Relaxed structures from a DFT study of Sn on C's site at the perfect 60° dislocation in C (Fd-3m)

They can include metastable forms and reference structures, such as a clean host or a free molecule. Learned potentials proposed many of the starting structures, and made any amorphous part.

The defect in the dipole's cell (C575Sn, charge -2), relaxed in r2SCAN:
576
Lattice="12.0139 -12.4428 -0.6618 14.2418 12.4428 0.4701 0 0 10.0687" pbc="T T T"
C 15.625 -0.218 -0.075
C 16.977 0.372 -0.074
C 12.999 -10.64 0.03
C 14.518 -10.136 0.045
C 10.159 -2.404 0.026
C 14.429 -2.335 0.016
C 11.526 -1.849 -0.015
C 15.826 -1.789 0.011
C 10.172 -10.09 0.068
C 10.26 -8.558 0.103
C 14.615 -8.586 0.075
C 16.125 -8.091 0.105
C 11.713 -8.048 0.084
C 11.738 -6.508 0.091
C 16.134 -6.512 0.107
C 8.88 -6.016 0.15
C 13.182 -5.987 0.078
C 17.616 -5.981 0.144
C 8.864 -4.515 0.132
C 13.139 -4.434 0.058
C 17.571 -4.381 0.118
C 10.255 -3.953 0.079
C 14.569 -3.901 0.054
C 19.042 -3.771 0.147
C 18.76 -2.207 0.102
C 7.42 -2.128 0.141
C 7.45 -6.502 0.224
C 7.203 -0.688 0.196
C 6.02 -4.054 0.328
C 4.591 -4.484 0.397
C 6.044 -2.596 0.36
C 21.093 -1.592 0.368
C 25.548 -0.254 0.445
C 21.274 -0.111 0.401
C 3.35 -1.873 0.526
C 22.759 0.345 0.457
C 3.588 -0.317 0.635
C 0.792 0.256 0.645
C 22.965 1.873 0.556
C 5.091 0.115 0.697
C 20.224 2.561 0.712
C 20.243 4.02 0.743
C 21.676 4.455 0.676
C 5.448 1.66 0.755
C 18.811 6.471 0.847
C 19.062 0.63 0.857
C 18.842 2.08 0.92
C 7.195 2.151 0.903
C 7.135 3.778 0.882
C 8.641 4.358 0.934
C 17.388 4.485 0.934
C 8.615 5.964 0.917
C 17.379 5.988 0.919
C 10.321 1.786 1.041
C 11.747 2.34 1.043
C 16.064 2.402 1.036
C 11.647 3.898 1.003
C 15.984 3.941 0.986
C 13.092 4.427 1.002
C 13.068 5.979 0.989
C 10.114 6.506 0.96
C 14.523 6.497 0.979
C 14.571 8.04 0.992
C 10.145 8.094 0.972
C 16.029 8.547 0.973
C 11.683 8.584 1.007
C 16.142 10.091 1.014
C 9.221 -0.339 1.143
C 10.569 0.227 1.127
C 14.682 1.848 1.071
C 11.842 10.139 1.055
C 13.342 10.638 1.062
C 13.662 -1.823 1.244
C 13.481 -0.257 1.173
C 17.831 -0.122 1.199
C 14.873 0.29 1.156
C 10.837 -10.622 1.304
C 12.318 -10.114 1.301
C 12.416 -8.569 1.331
C 13.897 -8.059 1.334
C 13.917 -6.504 1.339
C 10.982 -4.457 1.337
C 15.336 -4.413 1.33
C 12.391 -3.92 1.309
C 16.793 -3.862 1.347
C 12.273 -2.361 1.262
C 16.651 -2.285 1.313
C 9.432 -1.922 1.282
C 18.125 -1.694 1.322
C 9.563 -8.038 1.383
C 9.588 -6.521 1.393
C 18.381 -6.497 1.429
C 11.016 -5.996 1.357
C 15.385 -5.985 1.35
C 8.161 -4.058 1.418
C 8.123 -2.59 1.359
C 6.73 -6.015 1.524
C 6.736 -4.538 1.535
C 19.854 -4.279 1.452
C 21.428 -3.789 1.551
C 21.593 -2.214 1.613
C 20.54 0.506 1.602
C 3.902 -3.952 1.694
C 3.974 -2.433 1.742
C 5.371 -2.02 1.703
C 23.174 -1.766 1.667
C 23.384 -0.217 1.703
C 24.886 0.275 1.718
C 22.293 2.409 1.848
C 7.13 -0.629 1.897
C 5.668 -0.502 1.936
C 1.451 -0.274 1.894
C 2.962 0.224 1.915
C 20.862 1.983 1.881
C 22.364 3.926 1.897
C 3.189 1.767 1.964
C 4.776 2.239 2.01
C 4.849 3.815 2.038
C 6.377 4.316 2.105
C 19.527 4.494 2.057
C 19.529 5.975 2.067
C 7.857 6.516 2.136
C 8.029 1.684 2.225
C 18.165 2.467 2.235
C 9.414 3.857 2.219
C 18.113 3.985 2.178
C 10.884 4.411 2.244
C 15.254 4.448 2.243
C 10.855 5.985 2.231
C 15.237 5.983 2.228
C 12.339 6.498 2.247
C 16.67 6.502 2.193
C 16.71 8.018 2.207
C 8.332 0.151 2.301
C 12.52 1.823 2.326
C 16.816 1.895 2.299
C 9.51 2.288 2.259
C 13.926 2.361 2.31
C 13.834 3.914 2.267
C 12.384 8.054 2.261
C 13.876 8.562 2.264
C 14.011 10.112 2.302
C 15.487 10.619 2.298
C 11.323 -0.285 2.418
C 15.674 -0.227 2.444
C 12.708 0.261 2.402
C 17.085 0.351 2.43
C 12.997 -10.639 2.546
C 10.159 -2.406 2.548
C 14.434 -2.335 2.518
C 11.524 -1.851 2.505
C 15.844 -1.79 2.513
C 10.162 -10.098 2.58
C 14.516 -10.134 2.562
C 10.255 -8.561 2.618
C 14.615 -8.583 2.591
C 11.71 -8.051 2.6
C 16.128 -8.086 2.621
C 11.736 -6.509 2.607
C 16.137 -6.505 2.623
C 13.181 -5.988 2.594
C 13.137 -4.434 2.574
C 17.579 -4.363 2.632
C 10.254 -3.956 2.601
C 14.566 -3.901 2.567
C 18.953 -2.162 2.615
C 7.383 -2.049 2.572
C 7.448 -6.509 2.744
C 8.88 -6.022 2.676
C 17.626 -5.969 2.659
C 8.865 -4.523 2.659
C 19.085 -3.76 2.668
C 6.023 -4.035 2.84
C 4.593 -4.475 2.911
C 6.043 -2.559 2.862
C 20.888 -1.645 2.865
C 21.125 -0.126 2.892
C 3.359 -1.874 3.049
C 25.547 -0.254 2.959
C 22.709 0.325 2.955
C 22.942 1.863 3.066
C 3.616 -0.323 3.168
C 5.193 0.115 3.234
C 0.788 0.257 3.16
C 20.225 2.524 3.245
C 21.673 4.446 3.196
C 5.481 1.662 3.277
C 20.24 4 3.266
C 7.191 2.146 3.42
C 7.137 3.781 3.4
C 8.637 4.364 3.445
C 17.387 4.494 3.439
C 8.607 5.986 3.425
C 17.379 5.994 3.427
C 18.813 6.478 3.361
C 18.877 2.006 3.526
C 16.062 2.404 3.538
C 11.645 3.897 3.519
C 15.983 3.943 3.492
C 13.091 4.426 3.519
C 13.067 5.979 3.506
C 10.108 6.514 3.475
C 14.523 6.497 3.496
C 14.571 8.039 3.509
C 10.132 8.102 3.489
C 16.03 8.546 3.491
C 11.676 8.587 3.521
C 16.146 10.091 3.534
C 10.522 0.224 3.632
C 10.31 1.78 3.556
C 14.681 1.849 3.578
C 11.743 2.336 3.56
C 11.833 10.14 3.563
C 13.34 10.637 3.573
C 9.132 -0.36 3.651
C 13.481 -0.256 3.676
C 14.869 0.289 3.657
C 10.833 -10.622 3.818
C 12.316 -10.114 3.816
C 12.415 -8.569 3.847
C 15.333 -4.416 3.842
C 12.392 -3.92 3.825
C 12.275 -2.362 3.774
C 16.631 -2.291 3.778
C 9.413 -1.908 3.791
C 13.663 -1.823 3.751
C 18.093 -1.72 3.779
C 17.87 -0.163 3.758
C 13.896 -8.059 3.85
C 9.566 -8.039 3.9
C 9.591 -6.525 3.911
C 13.916 -6.505 3.855
C 18.38 -6.496 3.946
C 11.017 -5.997 3.874
C 15.384 -5.987 3.866
C 10.984 -4.458 3.854
C 8.142 -4.021 3.921
C 16.783 -3.865 3.852
C 8.087 -2.506 3.86
C 6.731 -6.009 4.038
C 6.732 -4.529 4.047
C 19.849 -4.282 3.98
C 21.42 -3.788 4.082
C 21.564 -2.213 4.145
C 3.91 -3.95 4.212
C 5.415 -2.012 4.229
C 23.165 -1.764 4.153
C 23.372 -0.218 4.206
C 24.882 0.275 4.224
C 20.628 0.469 4.188
C 19.133 0.563 4.207
C 3.995 -2.427 4.264
C 1.448 -0.273 4.403
C 2.953 0.224 4.423
C 20.904 1.987 4.408
C 22.312 2.414 4.37
C 22.371 3.927 4.414
C 5.766 -0.537 4.515
C 3.188 1.768 4.474
C 4.777 2.242 4.523
C 4.849 3.817 4.553
C 6.376 4.318 4.62
C 19.523 4.504 4.569
C 19.529 5.981 4.581
C 18.127 2.555 4.732
C 9.413 3.852 4.732
C 18.094 4.024 4.68
C 10.855 5.984 4.745
C 15.239 5.981 4.745
C 7.856 6.515 4.654
C 16.674 6.497 4.711
C 16.714 8.018 4.725
C 8.029 1.661 4.753
C 12.521 1.823 4.841
C 16.788 1.92 4.793
C 9.508 2.279 4.774
C 13.929 2.36 4.825
C 13.836 3.913 4.783
C 10.883 4.408 4.758
C 15.257 4.444 4.759
C 12.339 6.497 4.761
C 12.385 8.053 4.773
C 13.877 8.561 4.778
C 14.012 10.112 4.813
C 15.485 10.618 4.811
C 11.324 -0.286 4.927
C 15.617 -0.216 4.939
C 8.384 0.107 4.889
C 12.711 0.262 4.908
C 16.969 0.373 4.906
C 14.426 -2.336 5.024
C 18.72 -2.202 5.041
C 11.526 -1.849 5.017
C 15.822 -1.787 5.011
C 12.999 -10.64 5.062
C 10.171 -10.092 5.101
C 14.518 -10.136 5.078
C 10.259 -8.558 5.137
C 14.615 -8.586 5.108
C 16.125 -8.091 5.138
C 11.712 -8.049 5.117
C 11.738 -6.508 5.124
C 16.133 -6.511 5.14
C 13.182 -5.987 5.112
C 13.139 -4.434 5.091
C 17.566 -4.38 5.147
C 10.254 -3.953 5.113
C 14.568 -3.901 5.083
C 10.158 -2.404 5.06
C 8.88 -6.017 5.184
C 17.615 -5.98 5.176
C 8.864 -4.515 5.166
C 19.029 -3.768 5.174
C 7.42 -2.128 5.176
C 7.204 -0.688 5.231
C 7.449 -6.503 5.258
C 4.591 -4.485 5.431
C 6.02 -4.054 5.363
C 6.044 -2.597 5.395
C 21.076 -1.598 5.445
C 21.268 -0.111 5.439
C 25.548 -0.254 5.471
C 22.755 0.342 5.488
C 3.35 -1.873 5.559
C 22.963 1.871 5.588
C 3.589 -0.317 5.668
C 5.091 0.115 5.73
C 0.792 0.256 5.675
C 20.222 2.558 5.746
C 21.675 4.454 5.71
C 5.448 1.66 5.789
C 20.242 4.017 5.777
C 19.025 0.636 5.86
C 7.195 2.151 5.935
C 7.135 3.778 5.912
C 8.617 5.961 5.933
C 18.811 6.47 5.881
C 18.836 2.08 5.952
C 11.648 3.898 6.035
C 15.985 3.937 6.017
C 8.642 4.357 5.955
C 13.092 4.427 6.035
C 17.388 4.484 5.968
C 13.068 5.979 6.021
C 17.379 5.987 5.954
C 10.115 6.505 5.989
C 14.524 6.496 6.012
C 14.571 8.039 6.024
C 10.147 8.094 6.004
C 16.029 8.546 6.005
C 11.684 8.584 6.032
C 16.143 10.091 6.045
C 17.925 -1.588 6.126
C 10.322 1.785 6.075
C 14.682 1.848 6.101
C 11.748 2.34 6.076
C 16.065 2.396 6.062
C 11.844 10.139 6.065
C 13.344 10.637 6.079
C 9.222 -0.339 6.177
C 13.48 -0.256 6.202
C 17.757 -0.085 6.155
C 10.57 0.226 6.161
C 14.869 0.291 6.183
C 10.843 -10.619 6.336
C 12.32 -10.113 6.334
C 12.393 -3.919 6.343
C 12.277 -2.361 6.293
C 16.598 -2.263 6.301
C 9.434 -1.922 6.317
C 13.667 -1.821 6.271
C 12.418 -8.568 6.364
C 13.897 -8.059 6.368
C 9.564 -8.037 6.417
C 9.589 -6.52 6.427
C 13.918 -6.503 6.373
C 11.017 -5.995 6.391
C 15.386 -5.987 6.384
C 10.984 -4.456 6.371
C 15.339 -4.411 6.364
C 16.795 -3.858 6.375
C 8.124 -2.59 6.394
C 18.38 -6.509 6.459
C 19.868 -4.361 6.487
C 8.161 -4.058 6.453
C 6.73 -6.016 6.559
C 6.736 -4.539 6.57
C 21.47 -3.801 6.596
C 21.728 -2.196 6.648
C 3.901 -3.952 6.728
C 5.371 -2.02 6.738
C 23.23 -1.77 6.682
C 23.41 -0.208 6.73
C 24.897 0.278 6.747
C 20.569 0.509 6.651
C 3.973 -2.433 6.777
C 7.131 -0.628 6.932
C 1.451 -0.274 6.925
C 2.962 0.223 6.948
C 20.862 1.985 6.918
C 22.297 2.412 6.883
C 22.365 3.927 6.93
C 5.668 -0.502 6.97
C 3.189 1.766 6.997
C 4.775 2.237 7.043
C 4.847 3.812 7.071
C 6.376 4.312 7.137
C 19.526 4.492 7.092
C 19.528 5.974 7.102
C 7.875 6.482 7.149
C 18.112 3.982 7.213
C 16.67 6.5 7.227
C 16.709 8.018 7.241
C 8.332 0.151 7.335
C 8.03 1.684 7.258
C 16.811 1.892 7.334
C 9.51 2.288 7.291
C 13.928 2.361 7.345
C 18.162 2.461 7.27
C 9.416 3.856 7.25
C 13.835 3.913 7.301
C 10.886 4.409 7.276
C 15.255 4.444 7.277
C 10.858 5.982 7.263
C 15.238 5.981 7.262
C 12.341 6.497 7.279
C 12.39 8.053 7.291
C 13.879 8.561 7.295
C 14.013 10.112 7.33
C 15.488 10.618 7.328
C 12.711 0.261 7.436
C 12.521 1.823 7.361
C 11.529 -1.85 7.54
C 15.835 -1.779 7.548
C 11.326 -0.285 7.453
C 15.66 -0.221 7.478
C 17.054 0.358 7.453
C 12.999 -10.639 7.58
C 10.173 -10.088 7.614
C 14.515 -10.135 7.596
C 14.613 -8.586 7.626
C 11.713 -8.047 7.634
C 11.739 -6.507 7.641
C 13.183 -5.986 7.629
C 13.14 -4.432 7.609
C 10.256 -3.955 7.636
C 14.57 -3.899 7.602
C 10.162 -2.406 7.582
C 14.434 -2.332 7.554
C 7.383 -2.049 7.606
Sn 19.256 -1.966 7.578
C 10.261 -8.556 7.653
C 16.123 -8.093 7.655
C 16.132 -6.518 7.657
C 8.881 -6.022 7.71
C 17.611 -5.992 7.693
C 8.866 -4.523 7.694
C 17.587 -4.4 7.674
C 19.114 -3.993 7.726
C 7.448 -6.509 7.778
C 4.593 -4.476 7.946
C 6.022 -4.035 7.874
C 6.043 -2.559 7.897
C 21.183 -1.574 7.935
C 21.256 -0.074 7.947
C 25.555 -0.253 7.993
C 22.758 0.36 7.995
C 3.357 -1.874 8.083
C 22.965 1.88 8.101
C 3.614 -0.324 8.202
C 0.791 0.256 8.194
C 21.674 4.446 8.23
C 5.192 0.115 8.268
C 5.48 1.661 8.311
C 20.224 2.523 8.282
C 20.239 4 8.301
C 7.138 3.779 8.434
C 18.813 6.477 8.395
C 7.191 2.146 8.454
C 15.984 3.939 8.53
C 8.642 4.36 8.48
C 17.387 4.491 8.475
C 8.618 5.969 8.462
C 13.068 5.978 8.54
C 17.379 5.993 8.462
C 10.119 6.504 8.511
C 14.524 6.496 8.53
C 14.572 8.039 8.543
C 10.158 8.09 8.526
C 16.029 8.546 8.525
C 10.311 1.782 8.59
C 14.682 1.849 8.617
C 18.877 1.996 8.564
C 11.744 2.336 8.594
C 16.063 2.398 8.58
C 11.646 3.896 8.554
C 13.092 4.425 8.554
C 11.694 8.582 8.556
C 11.869 10.138 8.598
C 16.144 10.091 8.568
C 13.353 10.636 8.607
C 9.133 -0.36 8.686
C 13.485 -0.255 8.716
C 10.523 0.225 8.667
C 14.871 0.291 8.7
C 12.28 -2.361 8.812
C 9.414 -1.907 8.825
C 13.67 -1.821 8.793
C 10.839 -10.619 8.854
C 12.319 -10.113 8.852
C 12.417 -8.568 8.882
C 13.896 -8.06 8.885
C 9.569 -8.036 8.935
C 9.593 -6.523 8.945
C 13.917 -6.505 8.891
C 11.019 -5.996 8.908
C 15.384 -5.989 8.901
C 10.986 -4.457 8.889
C 15.337 -4.416 8.879
C 12.395 -3.919 8.861
C 16.79 -3.869 8.896
C 8.088 -2.506 8.894
C 16.6 -2.282 8.856
C 17.833 -0.153 8.866
C 18.38 -6.51 8.986
C 19.862 -4.355 9.028
C 8.142 -4.021 8.955
C 17.935 -1.651 9.033
C 6.731 -6.009 9.072
C 6.732 -4.529 9.081
C 21.455 -3.798 9.113
C 3.909 -3.949 9.247
C 21.69 -2.198 9.195
C 23.216 -1.77 9.208
C 20.657 0.479 9.226
C 19.143 0.554 9.248
C 3.994 -2.427 9.298
C 5.415 -2.012 9.263
C 23.401 -0.208 9.25
C 24.893 0.278 9.264
C 1.447 -0.273 9.439
C 20.909 1.993 9.444
C 22.319 2.419 9.406
C 22.373 3.93 9.45
C 5.765 -0.537 9.549
C 2.952 0.224 9.458
C 3.187 1.767 9.509
C 4.776 2.241 9.558
C 4.847 3.813 9.588
C 19.523 4.504 9.604
C 19.529 5.981 9.615
C 18.095 4.021 9.716
C 6.376 4.314 9.657
C 7.873 6.485 9.712
C 16.674 6.497 9.745
C 8.029 1.661 9.788
C 9.508 2.28 9.81
C 18.128 2.549 9.773
C 9.414 3.853 9.771
C 13.836 3.913 9.819
C 10.885 4.407 9.795
C 15.257 4.444 9.795
C 10.858 5.981 9.783
C 15.239 5.981 9.78
C 12.341 6.496 9.799
C 16.713 8.019 9.76
C 12.39 8.052 9.813
C 13.878 8.561 9.816
C 15.484 10.618 9.849
C 8.384 0.107 9.923
C 12.713 0.262 9.946
C 12.522 1.823 9.877
C 16.789 1.919 9.854
C 13.929 2.36 9.862
C 14.013 10.112 9.854
C 11.325 -0.285 9.963
